Relaxed structures from a DFT study of a Ge vacancy near the interface of pseudomorphic Si0.75Ge0.25 on Si(001)

They can include metastable forms and reference structures, such as a clean host or a free molecule. Learned potentials proposed many of the starting structures, and made any amorphous part.

A periodic cell (Ge29Si210, charge -4), relaxed in r2SCAN:
239
Lattice="12.174 0 0 0 12.174 0 0 0 32.9198" pbc="T T T"
Si 7.962 0.611 0.719
Si 11.625 1.862 0.745
Si 6.714 4.302 0.714
Ge 10.386 5.495 0.737
Si 1.879 6.709 0.75
Si 5.508 7.946 0.739
Ge 9.162 9.151 0.744
Ge 0.683 10.323 0.738
Si 4.312 11.579 0.748
Si 3.08 3.068 0.76
Si 3.698 1.234 2.109
Ge 7.35 2.46 2.108
Si 11.018 3.659 2.133
Si 2.474 4.899 2.128
Si 6.146 6.124 2.084
Si 4.909 9.759 2.132
Si 8.52 10.992 2.127
Ge 0.097 0.034 2.159
Si 9.796 7.325 2.151
Si 1.303 8.502 2.167
Si 5.503 1.815 3.48
Si 9.209 3.051 3.495
Si 0.652 4.303 3.495
Ge 4.315 5.577 3.533
Si 7.949 6.727 3.459
Si 11.635 7.912 3.504
Si 6.723 10.37 3.511
Ge 10.366 11.577 3.534
Si 1.967 0.595 3.563
Si 3.114 9.167 3.55
Si 7.34 8.514 4.829
Si 6.108 0.035 4.869
Si 9.753 1.262 4.908
Ge 1.246 2.447 4.893
Ge 4.904 3.643 4.896
Ge 8.572 4.896 4.875
Si 0.073 6.111 4.899
Si 11.05 9.721 4.868
Si 3.761 7.426 4.993
Si 2.641 10.985 4.981
Si 7.921 0.642 6.219
Ge 9.186 9.114 6.209
Si 11.56 1.829 6.283
Si 3.057 3.065 6.3
Si 6.735 4.271 6.281
Si 10.427 5.492 6.272
Si 1.906 6.739 6.27
Ge 0.704 10.38 6.259
Si 4.49 11.532 6.443
Ge 5.611 8.126 6.454
Si 3.651 1.227 7.618
Si 7.288 2.431 7.616
Si 10.967 3.654 7.644
Si 2.466 4.897 7.639
Si 6.133 6.088 7.624
Si 9.773 7.28 7.632
Ge 8.209 10.872 7.604
Si 1.405 8.572 7.653
Si 12.098 12.171 7.656
Si 5.709 10.1 8.193
Si 1.798 0.606 8.983
Si 5.45 1.856 8.994
Si 9.116 3.017 8.985
Si 0.627 4.273 8.997
Si 4.299 5.481 8.994
Si 7.936 6.671 9.002
Ge 11.649 7.951 8.991
Ge 3.344 9.274 8.986
Si 10.196 11.505 8.953
Ge 7.107 8.635 10.127
Ge 5.992 11.975 10.102
Si 9.668 1.16 10.322
Si 1.229 2.437 10.342
Si 8.484 4.834 10.337
Si 4.857 3.659 10.37
Si 0.024 6.082 10.374
Ge 3.657 7.302 10.404
Si 10.879 9.753 10.376
Si 2.358 10.964 10.369
Si 7.815 0.523 11.627
Si 8.985 9.139 11.636
Ge 11.541 1.769 11.701
Si 3.027 3.05 11.739
Si 6.678 4.248 11.739
Ge 10.307 5.503 11.712
Si 0.552 10.335 11.723
Ge 4.203 11.6 11.728
Si 1.804 6.676 11.77
Si 5.527 7.849 11.757
Si 7.278 2.376 13.03
Si 3.59 1.236 13.13
Ge 10.928 3.639 13.14
Si 2.426 4.86 13.127
Si 6.078 6.051 13.145
Si 9.625 7.356 13.057
Si 1.201 8.525 13.089
Ge 4.855 9.698 13.123
Si 8.475 10.944 13.064
Si 12.154 12.123 13.13
Ge 11.496 7.944 14.447
Si 1.801 0.567 14.487
Ge 5.458 1.823 14.496
Si 9.046 3.029 14.467
Si 0.621 4.243 14.49
Si 4.245 5.465 14.507
Si 7.888 6.69 14.499
Si 2.998 9.103 14.507
Si 6.7 10.345 14.503
Si 10.302 11.54 14.452
Ge 9.69 1.202 15.865
Ge 1.206 2.408 15.893
Si 4.856 3.67 15.899
Si 8.49 4.858 15.856
Ge 12.157 6.071 15.879
Si 3.632 7.292 15.872
Si 7.291 8.518 15.868
Si 10.91 9.766 15.875
Si 2.412 10.933 15.868
Si 6.068 12.139 15.888
Si 5.463 7.914 17.234
Si 9.107 9.124 17.247
Si 0.58 10.351 17.235
Si 4.235 11.548 17.242
Si 7.86 0.586 17.275
Si 11.53 1.816 17.281
Si 3.058 3.042 17.274
Si 6.683 4.269 17.252
Si 10.301 5.446 17.253
Si 1.835 6.696 17.267
Si 3.648 1.204 18.62
Si 7.287 2.435 18.619
Si 10.934 3.645 18.633
Si 2.429 4.866 18.63
Si 6.076 6.095 18.614
Si 9.723 7.294 18.608
Si 1.203 8.527 18.61
Si 4.854 9.731 18.613
Si 8.502 10.942 18.628
Si 12.158 12.163 18.624
Si 1.817 0.605 19.984
Si 5.47 1.823 19.99
Si 9.113 3.037 19.995
Si 0.598 4.259 19.987
Si 4.258 5.48 19.989
Si 7.902 6.698 19.985
Si 11.555 7.905 19.975
Si 3.03 9.132 19.982
Si 6.679 10.339 19.99
Si 10.334 11.555 19.989
Si 10.952 9.731 21.35
Si 9.735 1.212 21.356
Si 1.215 2.434 21.35
Si 4.868 3.654 21.354
Si 8.515 4.872 21.353
Si 12.171 6.088 21.351
Si 3.648 7.308 21.351
Si 7.3 8.52 21.358
Si 2.433 10.957 21.353
Si 6.086 12.172 21.354
Si 7.913 0.606 22.722
Si 11.565 1.826 22.717
Si 3.042 3.046 22.717
Si 6.696 4.262 22.722
Si 10.347 5.48 22.717
Si 1.826 6.698 22.717
Si 5.476 7.914 22.721
Si 9.13 9.13 22.721
Si 0.607 10.347 22.715
Si 4.261 11.568 22.719
Si 0.007 0.002 24.083
Si 3.66 1.223 24.083
Si 7.314 2.437 24.086
Si 10.964 3.656 24.083
Si 2.441 4.874 24.083
Si 6.093 6.09 24.086
Si 9.747 7.306 24.086
Si 1.225 8.526 24.084
Si 4.878 9.744 24.084
Si 8.531 10.959 24.089
Si 1.836 0.616 25.448
Si 4.27 5.481 25.45
Si 3.054 9.137 25.449
Si 5.49 1.83 25.45
Si 9.143 3.047 25.452
Si 0.619 4.267 25.45
Si 7.924 6.698 25.453
Si 11.576 7.919 25.452
Si 6.707 10.351 25.453
Si 10.36 11.572 25.454
Si 6.106 0.007 26.818
Si 9.76 1.227 26.822
Si 1.237 2.445 26.816
Si 4.889 3.658 26.815
Si 8.539 4.873 26.818
Si 0.017 6.095 26.818
Si 3.67 7.312 26.812
Si 7.326 8.528 26.817
Si 10.977 9.749 26.819
Si 2.454 10.967 26.814
Si 7.934 0.617 28.185
Si 11.59 1.841 28.188
Si 3.067 3.053 28.182
Si 6.716 4.263 28.184
Si 10.367 5.484 28.184
Si 1.848 6.707 28.179
Si 5.5 7.918 28.177
Si 9.154 9.143 28.184
Si 0.634 10.363 28.183
Si 4.28 11.575 28.183
Si 2.465 4.884 29.545
Si 6.108 6.093 29.544
Si 9.765 7.314 29.545
Si 1.251 8.538 29.545
Si 4.901 9.746 29.539
Si 0.038 0.018 29.552
Si 3.682 1.231 29.551
Si 7.331 2.441 29.556
Si 10.986 3.667 29.559
Si 8.555 10.971 29.554
Si 1.865 0.629 30.926
Si 5.506 1.837 30.925
Si 9.161 3.049 30.923
Si 0.649 4.281 30.919
Si 4.287 5.492 30.919
Si 7.934 6.709 30.904
Si 11.599 7.925 30.903
Si 3.084 9.139 30.91
Si 6.724 10.361 30.91
Si 10.39 11.586 30.916
Si 6.128 0.009 32.286
Si 9.795 1.231 32.299
Si 1.264 2.464 32.293
Si 4.891 3.665 32.289
Si 8.531 4.883 32.263
Si 0.065 6.118 32.276
Si 3.691 7.32 32.292
Si 7.313 8.529 32.269
Si 11.001 9.751 32.258
Si 2.514 10.975 32.269

A periodic cell (Ge29Si210, charge -4), relaxed in r2SCAN:
239
Lattice="12.174 0 0 0 12.174 0 0 0 32.9198" pbc="T T T"
Si 7.958 0.607 0.737
Si 11.591 1.891 0.742
Si 3.057 3.05 0.734
Si 6.706 4.303 0.712
Si 1.852 6.702 0.742
Si 5.496 7.939 0.737
Ge 0.656 10.321 0.726
Si 4.299 11.574 0.748
Ge 10.376 5.498 0.757
Ge 9.161 9.145 0.76
Ge 0.034 0.045 2.116
Si 3.683 1.234 2.101
Ge 7.34 2.465 2.113
Si 2.431 4.866 2.095
Si 6.138 6.121 2.084
Si 4.886 9.747 2.128
Si 11.021 3.683 2.175
Si 9.807 7.33 2.183
Si 1.267 8.497 2.155
Si 8.536 10.987 2.15
Si 1.885 0.631 3.482
Si 5.494 1.811 3.484
Si 9.195 3.057 3.51
Ge 4.275 5.512 3.461
Si 7.948 6.726 3.468
Si 3.073 9.154 3.52
Si 6.715 10.36 3.495
Si 0.653 4.361 3.558
Si 11.641 7.922 3.563
Ge 10.385 11.551 3.587
Si 7.357 8.529 4.83
Si 6.1 0.01 4.86
Si 9.737 1.257 4.915
Ge 1.227 2.454 4.886
Ge 4.893 3.639 4.9
Ge 8.587 4.91 4.898
Si 3.648 7.317 4.885
Si 2.46 11.008 4.853
Si 0.148 6.192 5.022
Si 11.127 9.723 4.978
Si 7.895 0.64 6.235
Ge 5.519 7.921 6.22
Ge 9.206 9.09 6.24
Si 4.273 11.595 6.206
Si 11.539 1.849 6.283
Si 3.044 3.057 6.303
Si 6.736 4.276 6.283
Si 10.45 5.523 6.297
Si 1.967 6.904 6.476
Ge 0.822 10.277 6.458
Si 12.137 0.027 7.622
Si 3.625 1.202 7.613
Si 7.295 2.438 7.625
Si 2.472 4.903 7.625
Si 6.119 6.08 7.639
Ge 4.531 9.669 7.62
Ge 8.441 10.941 7.628
Si 10.975 3.673 7.653
Si 9.892 7.318 7.69
Si 2.087 8.856 8.281
Si 6.512 10.281 8.931
Si 1.784 0.604 8.988
Si 5.448 1.839 8.968
Si 9.123 3.033 8.992
Si 0.636 4.29 9.005
Si 4.279 5.467 9.015
Si 7.979 6.68 8.966
Ge 11.851 8.028 9.011
Si 10.323 11.546 9.012
Si 2.222 10.743 10.092
Ge 3.445 7.413 10.155
Si 9.691 1.19 10.348
Si 1.232 2.445 10.341
Si 8.468 4.845 10.343
Ge 7.229 8.492 10.344
Ge 6.042 12.145 10.331
Si 4.848 3.634 10.365
Si 0.011 6.094 10.388
Si 10.898 9.732 10.411
Ge 4.067 11.45 11.582
Si 7.888 0.595 11.745
Ge 11.559 1.781 11.72
Si 3.02 3.033 11.739
Si 6.66 4.244 11.731
Ge 10.301 5.499 11.714
Si 5.334 7.846 11.652
Si 9.059 9.148 11.744
Si 0.568 10.338 11.722
Si 1.82 6.645 11.755
Si 3.55 1.147 13.039
Si 7.282 2.426 13.091
Si 2.421 4.845 13.128
Si 6.012 6.073 13.075
Si 9.645 7.328 13.106
Si 1.203 8.502 13.069
Ge 4.815 9.679 13.094
Si 8.479 10.954 13.126
Si 12.155 12.115 13.132
Ge 10.921 3.642 13.153
Ge 5.413 1.774 14.449
Si 1.796 0.552 14.482
Si 9.054 3.048 14.506
Si 0.617 4.24 14.495
Si 4.232 5.456 14.497
Si 7.837 6.691 14.466
Ge 11.518 7.936 14.464
Si 2.978 9.085 14.504
Si 6.663 10.336 14.491
Si 10.316 11.539 14.482
Ge 9.686 1.202 15.881
Ge 1.204 2.399 15.887
Si 4.835 3.64 15.866
Si 8.464 4.878 15.858
Ge 12.155 6.062 15.891
Si 3.622 7.28 15.87
Si 7.266 8.51 15.855
Si 10.912 9.755 15.889
Si 2.4 10.92 15.866
Si 6.042 12.128 15.88
Si 6.659 4.245 17.233
Si 5.448 7.903 17.233
Si 9.09 9.116 17.236
Si 0.576 10.343 17.246
Si 4.218 11.539 17.243
Si 7.843 0.575 17.267
Si 11.529 1.81 17.284
Si 3.048 3.038 17.27
Si 10.285 5.453 17.252
Si 1.829 6.689 17.274
Si 3.636 1.199 18.618
Si 7.273 2.424 18.612
Si 10.921 3.643 18.627
Si 2.42 4.858 18.631
Si 6.058 6.075 18.603
Si 9.708 7.294 18.609
Si 1.196 8.519 18.618
Si 4.842 9.722 18.613
Si 8.486 10.932 18.622
Si 12.149 12.158 18.63
Si 1.807 0.602 19.986
Si 5.458 1.815 19.988
Si 9.1 3.027 19.987
Si 0.585 4.254 19.985
Si 4.245 5.473 19.99
Si 7.886 6.684 19.977
Si 11.541 7.902 19.976
Si 3.022 9.125 19.987
Si 6.666 10.33 19.988
Si 10.319 11.547 19.985
Si 8.503 4.862 21.347
Si 12.158 6.083 21.349
Si 9.721 1.204 21.351
Si 1.201 2.43 21.351
Si 4.856 3.646 21.354
Si 3.637 7.301 21.354
Si 7.285 8.508 21.352
Si 10.939 9.726 21.35
Si 2.423 10.953 21.354
Si 6.074 12.164 21.352
Si 7.901 0.599 22.72
Si 11.551 1.819 22.715
Si 3.03 3.042 22.718
Si 6.684 4.255 22.72
Si 10.333 5.472 22.712
Si 1.812 6.693 22.717
Si 5.464 7.908 22.722
Si 9.115 9.121 22.717
Si 0.595 10.343 22.715
Si 4.25 11.563 22.72
Si 3.647 1.218 24.084
Si 7.3 2.43 24.083
Si 10.95 3.649 24.081
Si 2.428 4.87 24.083
Si 6.081 6.084 24.086
Si 9.733 7.299 24.083
Si 1.212 8.521 24.083
Si 4.866 9.739 24.084
Si 8.516 10.951 24.085
Si 12.168 12.171 24.082
Si 1.823 0.61 25.449
Si 9.128 3.041 25.45
Si 0.605 4.261 25.449
Si 11.561 7.913 25.449
Si 3.041 9.133 25.449
Si 5.476 1.826 25.451
Si 4.257 5.478 25.45
Si 7.911 6.694 25.452
Si 6.693 10.348 25.453
Si 10.345 11.566 25.451
Si 6.091 0.003 26.819
Si 9.745 1.22 26.819
Si 1.223 2.439 26.816
Si 4.875 3.654 26.816
Si 8.524 4.868 26.816
Si 0.003 6.089 26.815
Si 3.658 7.309 26.813
Si 7.313 8.525 26.817
Si 10.962 9.742 26.815
Si 2.442 10.962 26.816
Si 7.919 0.615 28.185
Si 11.575 1.833 28.183
Si 3.053 3.048 28.182
Si 6.7 4.263 28.185
Si 10.352 5.479 28.179
Si 1.834 6.703 28.178
Si 5.488 7.917 28.178
Si 9.14 9.141 28.186
Si 0.618 10.354 28.179
Si 4.268 11.571 28.187
Si 0.02 0.009 29.547
Si 2.451 4.88 29.543
Si 6.096 6.093 29.547
Si 9.749 7.309 29.542
Si 1.236 8.532 29.545
Si 4.891 9.743 29.545
Si 3.669 1.227 29.555
Si 7.314 2.441 29.555
Si 10.971 3.66 29.553
Si 8.54 10.972 29.556
Si 1.845 0.617 30.918
Si 5.495 1.834 30.931
Si 9.143 3.053 30.918
Si 0.631 4.275 30.912
Si 4.273 5.491 30.917
Si 7.923 6.709 30.909
Si 11.581 7.918 30.899
Si 3.07 9.134 30.911
Si 6.715 10.359 30.918
Si 10.373 11.59 30.919
Si 10.981 9.746 32.249
Si 6.121 0.007 32.297
Si 9.772 1.244 32.298
Si 1.239 2.449 32.279
Si 4.878 3.669 32.287
Si 8.525 4.883 32.269
Si 0.044 6.11 32.272
Si 3.672 7.316 32.294
Si 7.308 8.527 32.28
Si 2.498 10.97 32.269

A periodic cell (Ge29Si210, charge -3, net moment 1 μB), relaxed in r2SCAN:
239
Lattice="12.174 0 0 0 12.174 0 0 0 32.9198" pbc="T T T"
Si 7.96 0.606 0.739
Si 11.592 1.891 0.744
Si 3.058 3.05 0.735
Si 6.707 4.303 0.714
Si 1.854 6.703 0.743
Si 5.497 7.939 0.738
Ge 0.656 10.321 0.728
Si 4.299 11.574 0.749
Ge 10.378 5.498 0.759
Ge 9.162 9.145 0.761
Ge 0.035 0.045 2.117
Si 3.684 1.234 2.103
Ge 7.341 2.466 2.114
Si 2.432 4.867 2.095
Si 6.139 6.121 2.087
Si 4.888 9.748 2.13
Si 11.023 3.683 2.177
Si 9.808 7.33 2.184
Si 1.269 8.497 2.156
Si 8.539 10.986 2.153
Si 1.884 0.631 3.483
Si 5.496 1.81 3.486
Si 9.195 3.056 3.511
Ge 4.275 5.512 3.463
Si 7.949 6.725 3.47
Si 3.074 9.154 3.521
Si 6.716 10.36 3.496
Si 0.656 4.361 3.559
Si 11.643 7.922 3.564
Ge 10.388 11.55 3.59
Si 7.358 8.529 4.832
Si 6.101 0.01 4.862
Si 9.738 1.257 4.916
Ge 1.228 2.454 4.888
Ge 4.895 3.64 4.901
Ge 8.589 4.91 4.899
Si 3.65 7.317 4.887
Si 2.461 11.008 4.854
Si 0.149 6.193 5.024
Si 11.129 9.721 4.981
Si 7.896 0.64 6.236
Ge 5.52 7.921 6.222
Ge 9.207 9.09 6.241
Si 4.274 11.595 6.208
Si 11.54 1.849 6.284
Si 3.045 3.056 6.303
Si 6.738 4.276 6.284
Si 10.452 5.523 6.298
Si 1.968 6.904 6.479
Ge 0.825 10.277 6.462
Si 12.138 0.028 7.624
Si 3.626 1.202 7.615
Si 7.296 2.438 7.627
Si 2.474 4.902 7.626
Si 6.121 6.081 7.64
Ge 4.532 9.669 7.621
Ge 8.442 10.941 7.629
Si 10.977 3.673 7.654
Si 9.894 7.319 7.691
Si 2.093 8.854 8.286
Si 6.514 10.282 8.933
Si 1.784 0.604 8.99
Si 5.449 1.839 8.969
Si 9.124 3.034 8.993
Si 0.638 4.29 9.007
Si 4.282 5.465 9.015
Si 7.981 6.681 8.967
Ge 11.854 8.027 9.012
Si 10.323 11.546 9.013
Si 2.225 10.743 10.092
Ge 3.444 7.409 10.155
Si 9.692 1.191 10.349
Si 1.232 2.445 10.343
Si 8.469 4.845 10.345
Ge 7.231 8.493 10.345
Ge 6.043 12.145 10.333
Si 4.85 3.633 10.367
Si 0.011 6.093 10.39
Si 10.901 9.733 10.412
Ge 4.068 11.451 11.584
Si 7.889 0.596 11.745
Ge 11.559 1.782 11.722
Si 3.021 3.033 11.741
Si 6.661 4.244 11.732
Ge 10.301 5.499 11.716
Si 5.334 7.85 11.65
Si 9.062 9.148 11.745
Si 0.57 10.338 11.722
Si 1.82 6.646 11.758
Si 3.551 1.148 13.041
Si 7.283 2.427 13.093
Si 2.422 4.845 13.13
Si 6.011 6.075 13.074
Si 9.647 7.328 13.107
Si 1.204 8.504 13.071
Ge 4.816 9.681 13.095
Si 8.481 10.956 13.127
Si 12.157 12.116 13.133
Ge 10.922 3.643 13.154
Ge 5.414 1.775 14.45
Si 1.797 0.554 14.484
Si 9.055 3.049 14.508
Si 0.618 4.24 14.496
Si 4.233 5.457 14.499
Si 7.836 6.693 14.465
Ge 11.519 7.937 14.466
Si 2.98 9.087 14.506
Si 6.665 10.336 14.492
Si 10.318 11.54 14.482
Ge 9.688 1.202 15.883
Ge 1.205 2.4 15.889
Si 4.837 3.641 15.868
Si 8.463 4.88 15.857
Ge 12.156 6.063 15.892
Si 3.624 7.281 15.872
Si 7.268 8.511 15.857
Si 10.913 9.756 15.891
Si 2.401 10.921 15.868
Si 6.043 12.129 15.881
Si 6.661 4.246 17.236
Si 5.449 7.904 17.235
Si 9.091 9.117 17.238
Si 0.577 10.344 17.247
Si 4.219 11.54 17.244
Si 7.844 0.575 17.268
Si 11.53 1.812 17.286
Si 3.05 3.038 17.271
Si 10.286 5.455 17.252
Si 1.831 6.69 17.276
Si 3.638 1.2 18.62
Si 7.274 2.425 18.614
Si 10.921 3.645 18.628
Si 2.422 4.859 18.633
Si 6.059 6.077 18.605
Si 9.71 7.295 18.61
Si 1.198 8.52 18.619
Si 4.843 9.723 18.615
Si 8.487 10.933 18.623
Si 12.15 12.159 18.631
Si 1.809 0.603 19.987
Si 5.459 1.816 19.99
Si 9.101 3.028 19.988
Si 0.585 4.256 19.985
Si 4.247 5.473 19.992
Si 7.887 6.686 19.978
Si 11.543 7.903 19.977
Si 3.023 9.126 19.988
Si 6.668 10.331 19.989
Si 10.321 11.548 19.986
Si 8.504 4.863 21.349
Si 9.722 1.205 21.353
Si 1.202 2.431 21.351
Si 4.857 3.646 21.355
Si 12.159 6.084 21.35
Si 3.638 7.302 21.355
Si 7.286 8.509 21.354
Si 10.94 9.727 21.351
Si 2.424 10.954 21.355
Si 6.075 12.165 21.354
Si 7.902 0.6 22.721
Si 11.552 1.82 22.716
Si 3.03 3.043 22.718
Si 6.685 4.256 22.721
Si 10.335 5.473 22.714
Si 1.813 6.694 22.718
Si 5.465 7.908 22.723
Si 9.117 9.121 22.718
Si 0.596 10.344 22.716
Si 4.251 11.564 22.721
Si 3.648 1.219 24.085
Si 7.301 2.431 24.085
Si 10.952 3.65 24.083
Si 2.429 4.87 24.085
Si 6.082 6.085 24.087
Si 9.734 7.3 24.084
Si 1.213 8.522 24.085
Si 4.867 9.74 24.086
Si 8.518 10.952 24.087
Si 12.169 12.172 24.084
Si 11.562 7.913 25.45
Si 1.824 0.611 25.45
Si 5.477 1.827 25.451
Si 9.129 3.042 25.451
Si 0.606 4.262 25.45
Si 4.258 5.478 25.451
Si 7.912 6.695 25.453
Si 3.042 9.134 25.45
Si 6.694 10.348 25.454
Si 10.347 11.566 25.452
Si 6.092 0.004 26.82
Si 9.746 1.221 26.82
Si 1.224 2.44 26.818
Si 4.875 3.655 26.817
Si 8.525 4.868 26.817
Si 0.004 6.09 26.817
Si 3.659 7.31 26.814
Si 7.314 8.526 26.818
Si 10.963 9.743 26.817
Si 2.443 10.963 26.817
Si 7.919 0.615 28.186
Si 11.576 1.834 28.185
Si 3.055 3.048 28.185
Si 6.701 4.264 28.186
Si 10.353 5.48 28.181
Si 1.835 6.703 28.179
Si 5.489 7.917 28.179
Si 9.14 9.141 28.187
Si 0.619 10.354 28.181
Si 4.269 11.571 28.188
Si 0.021 0.009 29.548
Si 2.452 4.881 29.545
Si 6.098 6.094 29.548
Si 9.75 7.309 29.543
Si 1.237 8.532 29.546
Si 4.892 9.744 29.546
Si 3.671 1.227 29.557
Si 7.315 2.442 29.556
Si 10.972 3.661 29.555
Si 8.541 10.972 29.557
Si 1.845 0.617 30.919
Si 5.497 1.833 30.933
Si 9.144 3.054 30.919
Si 0.632 4.275 30.914
Si 4.274 5.492 30.918
Si 7.925 6.709 30.911
Si 11.582 7.918 30.9
Si 3.072 9.135 30.912
Si 6.716 10.359 30.919
Si 10.374 11.59 30.92
Si 6.123 0.006 32.3
Si 9.773 1.244 32.299
Si 1.24 2.45 32.281
Si 4.879 3.669 32.288
Si 8.527 4.884 32.271
Si 0.044 6.111 32.273
Si 3.674 7.316 32.295
Si 7.309 8.528 32.281
Si 10.982 9.746 32.251
Si 2.498 10.97 32.271

A periodic cell (Ge29Si210, charge -2), relaxed in r2SCAN:
239
Lattice="12.174 0 0 0 12.174 0 0 0 32.9198" pbc="T T T"
Si 7.959 0.606 0.739
Si 11.59 1.891 0.742
Si 3.057 3.05 0.733
Si 6.705 4.303 0.712
Si 1.852 6.702 0.74
Si 5.496 7.939 0.736
Ge 0.654 10.321 0.726
Si 4.297 11.574 0.747
Ge 10.376 5.498 0.757
Ge 9.16 9.145 0.759
Ge 0.032 0.045 2.116
Si 3.682 1.235 2.101
Ge 7.339 2.466 2.112
Si 2.431 4.867 2.093
Si 6.138 6.121 2.085
Si 4.886 9.748 2.127
Si 11.021 3.683 2.176
Si 9.806 7.33 2.182
Si 1.267 8.497 2.153
Si 8.538 10.986 2.153
Si 1.882 0.632 3.481
Si 5.494 1.81 3.484
Si 9.193 3.056 3.51
Ge 4.274 5.512 3.462
Si 7.948 6.725 3.469
Si 3.072 9.153 3.518
Si 6.714 10.36 3.494
Si 0.654 4.36 3.557
Si 11.641 7.922 3.561
Ge 10.387 11.549 3.589
Si 7.355 8.53 4.83
Si 2.459 11.008 4.85
Si 6.099 0.01 4.86
Si 9.736 1.256 4.914
Ge 1.226 2.455 4.886
Ge 4.893 3.639 4.899
Ge 8.588 4.91 4.898
Si 3.648 7.317 4.885
Si 0.148 6.193 5.021
Si 11.128 9.719 4.98
Si 7.893 0.64 6.235
Ge 5.517 7.92 6.22
Ge 9.205 9.09 6.239
Si 4.271 11.595 6.205
Si 11.537 1.85 6.282
Si 3.044 3.057 6.301
Si 6.736 4.276 6.282
Si 10.451 5.523 6.296
Si 1.966 6.905 6.477
Ge 0.823 10.279 6.459
Si 12.134 0.029 7.622
Si 3.623 1.203 7.613
Si 7.294 2.438 7.625
Si 2.472 4.902 7.625
Si 6.12 6.081 7.638
Ge 4.529 9.67 7.618
Ge 8.439 10.94 7.627
Si 10.975 3.673 7.653
Si 9.893 7.319 7.689
Si 2.089 8.86 8.281
Si 6.51 10.281 8.932
Si 1.781 0.605 8.987
Si 5.446 1.838 8.967
Si 9.122 3.034 8.992
Si 0.636 4.29 9.005
Si 4.28 5.466 9.014
Si 7.979 6.681 8.965
Ge 11.852 8.028 9.01
Si 10.32 11.546 9.012
Si 2.221 10.742 10.089
Ge 3.441 7.411 10.153
Si 9.69 1.191 10.348
Si 1.23 2.446 10.341
Si 8.467 4.845 10.343
Ge 7.229 8.492 10.344
Ge 6.04 12.145 10.331
Si 4.848 3.633 10.366
Si 0.01 6.094 10.388
Si 10.898 9.733 10.41
Si 5.331 7.85 11.648
Ge 4.066 11.449 11.581
Si 7.886 0.595 11.744
Ge 11.556 1.781 11.72
Si 3.019 3.032 11.739
Si 6.659 4.243 11.731
Ge 10.299 5.499 11.714
Si 9.059 9.148 11.743
Si 0.567 10.337 11.72
Si 1.818 6.645 11.756
Si 3.548 1.147 13.039
Si 7.281 2.426 13.091
Si 2.421 4.844 13.129
Si 6.009 6.075 13.072
Si 9.645 7.328 13.105
Si 1.203 8.503 13.069
Ge 4.814 9.68 13.094
Si 8.479 10.955 13.125
Si 12.155 12.116 13.131
Ge 10.92 3.643 13.151
Ge 5.412 1.774 14.447
Si 1.794 0.553 14.483
Si 9.054 3.048 14.506
Si 0.615 4.239 14.494
Si 4.231 5.455 14.497
Si 7.834 6.693 14.463
Ge 11.518 7.936 14.464
Si 2.978 9.087 14.505
Si 6.663 10.336 14.491
Si 10.316 11.539 14.48
Ge 9.687 1.202 15.881
Ge 1.203 2.4 15.887
Si 4.835 3.639 15.866
Si 8.462 4.879 15.855
Ge 12.155 6.062 15.889
Si 3.623 7.281 15.87
Si 7.266 8.511 15.856
Si 10.912 9.755 15.888
Si 2.4 10.921 15.867
Si 6.041 12.129 15.879
Si 6.659 4.245 17.234
Si 10.284 5.454 17.249
Si 5.448 7.903 17.233
Si 9.09 9.116 17.237
Si 0.575 10.344 17.245
Si 4.218 11.539 17.242
Si 7.843 0.575 17.265
Si 11.529 1.811 17.284
Si 3.048 3.037 17.269
Si 1.829 6.689 17.273
Si 3.637 1.2 18.618
Si 7.273 2.424 18.613
Si 10.919 3.645 18.625
Si 2.42 4.858 18.631
Si 6.058 6.076 18.604
Si 9.709 7.294 18.609
Si 1.196 8.52 18.617
Si 4.842 9.723 18.613
Si 8.486 10.933 18.621
Si 12.149 12.159 18.63
Si 1.808 0.602 19.986
Si 5.458 1.815 19.989
Si 9.1 3.028 19.987
Si 0.583 4.255 19.983
Si 4.246 5.472 19.99
Si 7.885 6.685 19.976
Si 11.541 7.902 19.975
Si 3.021 9.125 19.986
Si 6.666 10.331 19.988
Si 10.319 11.548 19.984
Si 1.2 2.431 21.349
Si 8.502 4.862 21.347
Si 12.158 6.084 21.349
Si 10.938 9.727 21.349
Si 9.721 1.205 21.351
Si 4.856 3.646 21.354
Si 3.637 7.301 21.353
Si 7.284 8.509 21.352
Si 2.423 10.954 21.354
Si 6.074 12.165 21.353
Si 7.901 0.599 22.72
Si 11.551 1.82 22.714
Si 3.029 3.042 22.716
Si 6.684 4.255 22.72
Si 10.333 5.472 22.712
Si 1.812 6.693 22.716
Si 5.463 7.908 22.721
Si 9.115 9.121 22.716
Si 0.594 10.343 22.714
Si 4.25 11.563 22.719
Si 3.646 1.219 24.083
Si 7.3 2.43 24.084
Si 10.95 3.65 24.081
Si 2.428 4.87 24.083
Si 6.081 6.084 24.086
Si 9.733 7.299 24.082
Si 1.211 8.522 24.083
Si 4.865 9.739 24.085
Si 8.517 10.951 24.085
Si 12.168 12.172 24.082
Si 1.822 0.611 25.448
Si 5.475 1.826 25.449
Si 9.128 3.041 25.449
Si 0.605 4.261 25.448
Si 4.257 5.478 25.449
Si 11.56 7.913 25.448
Si 3.04 9.133 25.448
Si 7.911 6.694 25.451
Si 6.693 10.348 25.451
Si 10.345 11.565 25.451
Si 6.09 0.003 26.817
Si 9.744 1.221 26.819
Si 1.223 2.439 26.817
Si 4.874 3.655 26.815
Si 8.524 4.868 26.816
Si 0.002 6.09 26.815
Si 3.657 7.309 26.812
Si 7.312 8.525 26.816
Si 10.962 9.742 26.816
Si 2.441 10.963 26.815
Si 7.917 0.615 28.184
Si 11.574 1.834 28.184
Si 3.054 3.048 28.183
Si 6.699 4.264 28.184
Si 10.351 5.48 28.18
Si 1.833 6.703 28.177
Si 5.487 7.917 28.177
Si 9.139 9.141 28.184
Si 0.617 10.354 28.179
Si 4.267 11.571 28.185
Si 0.019 0.008 29.546
Si 2.45 4.881 29.543
Si 6.096 6.094 29.546
Si 9.749 7.31 29.541
Si 1.236 8.532 29.544
Si 4.891 9.744 29.544
Si 3.669 1.227 29.556
Si 7.313 2.442 29.553
Si 10.97 3.661 29.553
Si 8.539 10.972 29.555
Si 1.843 0.617 30.918
Si 5.495 1.833 30.931
Si 9.142 3.053 30.917
Si 0.63 4.275 30.912
Si 4.272 5.492 30.915
Si 7.923 6.709 30.909
Si 11.58 7.918 30.898
Si 3.071 9.134 30.91
Si 6.714 10.358 30.917
Si 10.372 11.589 30.918
Si 10.98 9.747 32.25
Si 6.122 0.006 32.299
Si 9.771 1.244 32.297
Si 1.238 2.45 32.28
Si 4.877 3.67 32.286
Si 8.526 4.884 32.27
Si 0.043 6.111 32.272
Si 3.673 7.316 32.292
Si 7.308 8.528 32.279
Si 2.496 10.97 32.269
